Relaxed point defects in ScCr6Te8 (P-3m1)

Each is one defect in a periodic cell, named by the atoms that it adds and removes. Nearby atoms may have rearranged, and its site needn't be the most stable one. Unless it was free, the lattice is the bulk crystal's, which may come from another functional.

One interstitial H atom (Cr18HSc3Te24, net moment 68 μB), relaxed in r2SCAN+rVV10 with the lattice free:
46
Lattice="4.0284 -6.9739 -0.0009 -0.0738 -13.9903 -0.0412 0.0543 27.9246 -19.3783" pbc="T T T"
Cr 1.919 10.826 -19.398
Cr 4.036 14.005 -19.321
Te 4.015 9.366 -17.887
Te 2.035 19.77 -17.765
Te 0.065 23.365 -17.765
Te 2.102 12.921 -17.489
Cr 2.087 10.475 -16.174
Cr 2.024 17.451 -16.187
Cr 0.136 21.027 -16.083
Te 2.046 8.179 -14.555
Te 0.01 11.576 -14.56
Te 2.124 15.193 -14.5
Te 0.081 18.627 -14.528
Cr 2.018 3.497 -12.927
Cr 0.028 6.98 -12.931
Cr 2.055 10.486 -12.926
Sc 0.057 13.937 -12.917
Te 2.044 -1.201 -11.323
Te -0.021 2.341 -11.333
Te 2.004 5.797 -11.294
Te 0.023 9.305 -11.292
Cr 1.977 -3.529 -9.718
Cr 2 3.47 -9.703
Cr 0.008 6.97 -9.693
Te 3.992 -2.347 -8.104
Te 2.015 1.148 -8.104
Te 4.031 4.598 -8.08
Te 1.989 8.154 -8.054
Cr 1.951 -3.508 -6.47
Sc -0.028 -0.068 -6.475
Cr 3.995 -0.01 -6.46
Cr 1.978 3.452 -6.477
Te 3.948 -11.676 -4.871
Te 1.877 -8.21 -4.9
Te 3.943 -4.664 -4.85
Te 2.028 -1.206 -4.814
Cr 1.829 -10.546 -3.337
Cr -0.013 -6.968 -3.219
Cr 1.943 -3.547 -3.189
Te 3.797 -9.364 -1.857
Te 3.943 -16.268 -1.664
Te 1.999 -12.788 -1.649
Te 1.956 -5.774 -1.526
H 1.474 -15.505 -0.515
Sc 0.069 -14.188 -0.067
Cr 1.964 -10.444 -0.059
